Relaxed structures from a DFT study of one H2O molecule on free-standing monolayer 1H-MoS2 with one Mo vacancy

They can include metastable forms, forms that only their symmetry keeps from distorting, and reference structures, such as a clean host or a free molecule. Many lattices were held, and may come from another functional. Learned potentials proposed many of the starting structures, and made any amorphous part.

A sheet (2 H, 26 Mo, 1 O and 54 S atoms), relaxed in r2SCAN+rVV10:
83
Lattice="14.2902 8.2505 0 -14.2902 8.2505 0 0 0 17" pbc="T T F"
S -3.127 1.807 5.498
S 0.009 1.904 5.486
S -7.91 4.569 5.479
S -4.742 4.569 5.484
S -1.583 4.61 5.495
S 1.6 4.615 5.492
S 4.761 4.57 5.483
S -12.615 7.285 5.462
S -9.485 7.317 5.489
S -6.331 7.32 5.484
S -3.163 7.343 5.484
S 3.181 7.345 5.484
S 6.351 7.321 5.484
S 9.508 7.319 5.495
S 0.008 7.351 5.481
S -11.144 10.061 5.492
S -7.945 10.076 5.483
S -4.768 10.076 5.485
S -1.576 10.095 5.484
S 1.593 10.095 5.483
S 4.786 10.076 5.483
S 7.964 10.075 5.483
S -6.361 12.82 5.481
S -3.195 12.81 5.492
S 3.212 12.81 5.49
S 0.007 12.874 5.493
S -1.641 15.543 5.487
Mo -4.732 2.734 7.044
Mo 1.555 2.769 7.044
Mo -9.49 5.48 7.042
Mo -6.331 5.485 7.044
Mo -3.173 5.514 7.046
Mo 0.009 5.529 7.046
Mo 3.191 5.515 7.045
Mo 6.349 5.485 7.045
Mo -11.111 8.199 7.039
Mo -7.912 8.244 7.044
Mo -4.754 8.247 7.045
Mo 4.773 8.247 7.045
Mo 7.93 8.244 7.046
Mo -1.574 8.262 7.045
Mo 1.592 8.263 7.045
Mo -9.54 10.985 7.044
Mo -6.358 10.994 7.045
Mo -3.179 10.982 7.046
Mo 0.009 11.023 7.044
Mo 3.196 10.982 7.044
Mo 6.377 10.993 7.044
Mo -4.782 13.732 7.046
Mo -1.619 13.772 7.044
Mo 1.636 13.776 7.041
Mo -1.538 2.767 7.052
Mo 11.127 8.202 7.053
S -3.135 1.812 8.599
S 0.011 1.916 8.622
S -7.912 4.569 8.608
S -4.743 4.569 8.606
S -1.583 4.615 8.601
S 1.6 4.614 8.599
S 4.761 4.569 8.606
S -12.628 7.292 8.608
S -9.49 7.317 8.595
S -6.333 7.32 8.605
S -3.163 7.344 8.606
S 3.181 7.345 8.606
S 6.35 7.32 8.606
S 9.503 7.316 8.601
S 0.009 7.352 8.61
S -11.144 10.058 8.591
S -7.946 10.076 8.605
S -4.769 10.076 8.606
S -1.575 10.096 8.606
S 1.593 10.096 8.605
S 4.787 10.077 8.605
S 7.963 10.077 8.606
S -6.361 12.82 8.61
S -3.194 12.811 8.599
S 3.211 12.812 8.595
S 0.009 12.874 8.592
S -1.652 15.538 8.622
H 12.682 8.322 11.019
H -0.847 1.389 11.105
O 12.741 9.136 11.538

A sheet (2 H, 26 Mo, 1 O and 54 S atoms), relaxed in r2SCAN+rVV10:
83
Lattice="14.2902 8.2505 0 -14.2902 8.2505 0 0 0 17" pbc="T T F"
S 12.579 7.263 5.432
S 3.094 1.787 5.477
S -0.04 1.879 5.469
S 4.71 4.548 5.462
S 7.877 4.547 5.456
S -4.79 4.55 5.461
S -1.63 4.594 5.471
S 1.551 4.59 5.474
S -9.539 7.298 5.471
S -6.381 7.3 5.461
S -3.211 7.324 5.461
S -0.039 7.331 5.459
S 3.132 7.324 5.462
S 6.299 7.299 5.46
S 9.453 7.295 5.464
S 11.115 10.041 5.47
S -7.997 10.055 5.461
S -4.819 10.055 5.459
S -1.624 10.075 5.459
S 1.545 10.075 5.461
S 4.738 10.056 5.461
S 7.915 10.056 5.459
S -3.247 12.789 5.463
S 3.166 12.789 5.467
S 6.331 12.8 5.457
S -0.039 12.853 5.466
S 1.612 15.522 5.46
Mo -1.586 2.749 7.025
Mo 1.506 2.748 7.031
Mo 4.7 2.713 7.024
Mo -6.379 5.465 7.021
Mo -3.221 5.495 7.023
Mo -0.04 5.509 7.025
Mo 3.142 5.494 7.025
Mo 6.299 5.464 7.022
Mo 9.457 5.46 7.018
Mo -11.158 8.181 7.029
Mo -7.961 8.224 7.022
Mo -4.804 8.227 7.021
Mo -1.623 8.243 7.022
Mo 1.543 8.243 7.023
Mo 4.724 8.227 7.022
Mo 7.88 8.224 7.019
Mo 11.079 8.178 7.014
Mo -6.409 10.973 7.021
Mo -3.228 10.962 7.019
Mo -0.04 11.004 7.019
Mo 3.148 10.963 7.022
Mo 6.328 10.973 7.021
Mo 9.51 10.964 7.02
Mo 4.752 13.711 7.022
Mo -1.668 13.756 7.012
Mo 1.588 13.752 7.016
S 3.102 1.79 8.579
S -0.042 1.901 8.606
S -4.792 4.549 8.582
S 4.713 4.548 8.585
S 7.88 4.548 8.585
S -1.631 4.595 8.578
S 1.552 4.596 8.581
S -9.534 7.295 8.577
S -6.38 7.3 8.583
S -3.212 7.326 8.583
S -0.04 7.334 8.587
S 3.133 7.326 8.584
S 6.302 7.3 8.582
S 9.459 7.296 8.57
S 12.599 7.273 8.579
S 11.113 10.036 8.569
S -7.994 10.056 8.584
S -4.817 10.057 8.581
S -1.624 10.078 8.581
S 1.543 10.078 8.582
S 4.739 10.057 8.582
S 7.915 10.055 8.581
S -3.242 12.793 8.569
S 3.163 12.792 8.575
S 6.331 12.799 8.586
S -0.042 12.857 8.564
S 1.619 15.519 8.594
H -12.815 8.25 11.001
H 0.799 1.366 11.053
O -12.924 9.026 11.568

A sheet (2 H, 26 Mo, 1 O and 54 S atoms), relaxed in r2SCAN+rVV10:
83
Lattice="14.2902 8.2505 0 -14.2902 8.2505 0 0 0 17" pbc="T T F"
S -0.034 1.88 5.487
S -4.785 4.549 5.482
S 4.716 4.546 5.481
S -1.623 4.593 5.491
S 1.557 4.588 5.494
S -9.533 7.296 5.493
S -6.374 7.298 5.482
S -3.204 7.324 5.482
S -0.032 7.33 5.48
S 3.139 7.322 5.483
S 6.307 7.298 5.482
S 9.461 7.294 5.488
S -11.189 10.035 5.498
S 11.12 10.038 5.492
S -7.989 10.053 5.481
S -4.81 10.054 5.481
S -1.617 10.075 5.483
S 1.552 10.075 5.483
S 4.744 10.055 5.482
S 7.921 10.054 5.481
S -6.405 12.797 5.476
S -3.237 12.788 5.488
S 3.171 12.789 5.491
S 6.337 12.799 5.48
S -0.032 12.853 5.493
S -1.703 15.513 5.459
S 1.617 15.522 5.487
Mo -1.579 2.748 7.043
Mo -6.373 5.464 7.044
Mo -3.215 5.494 7.044
Mo -0.033 5.508 7.046
Mo 3.149 5.492 7.044
Mo 6.306 5.462 7.042
Mo -7.954 8.222 7.043
Mo -4.797 8.226 7.043
Mo -1.616 8.242 7.044
Mo 1.551 8.242 7.044
Mo 4.73 8.225 7.043
Mo 7.887 8.222 7.042
Mo 11.086 8.177 7.038
Mo -9.583 10.962 7.042
Mo -6.401 10.971 7.042
Mo -3.221 10.961 7.043
Mo -0.033 11.002 7.044
Mo 3.155 10.961 7.044
Mo 6.335 10.972 7.043
Mo 9.516 10.963 7.042
Mo -4.826 13.709 7.041
Mo 4.759 13.71 7.045
Mo -1.661 13.755 7.039
Mo 1.595 13.751 7.044
Mo 1.513 2.745 7.052
Mo -11.151 8.179 7.052
S -0.035 1.896 8.622
S -4.785 4.548 8.604
S 4.719 4.546 8.604
S -1.625 4.593 8.598
S 1.559 4.594 8.601
S -9.527 7.295 8.6
S -6.374 7.299 8.604
S -3.206 7.324 8.604
S -0.033 7.332 8.609
S 3.14 7.323 8.605
S 6.308 7.297 8.603
S 9.465 7.295 8.593
S -11.18 10.04 8.599
S 11.12 10.036 8.59
S -7.988 10.054 8.604
S -4.811 10.055 8.603
S -1.618 10.075 8.605
S 1.552 10.075 8.605
S 4.746 10.054 8.604
S 7.922 10.054 8.603
S -6.405 12.797 8.606
S -3.236 12.792 8.594
S 3.17 12.789 8.598
S 6.338 12.797 8.609
S -0.034 12.854 8.591
S -1.686 15.522 8.605
S 1.63 15.516 8.623
H 0.804 1.378 11.036
H -12.712 8.316 11.044
O 1.466 0.888 11.541
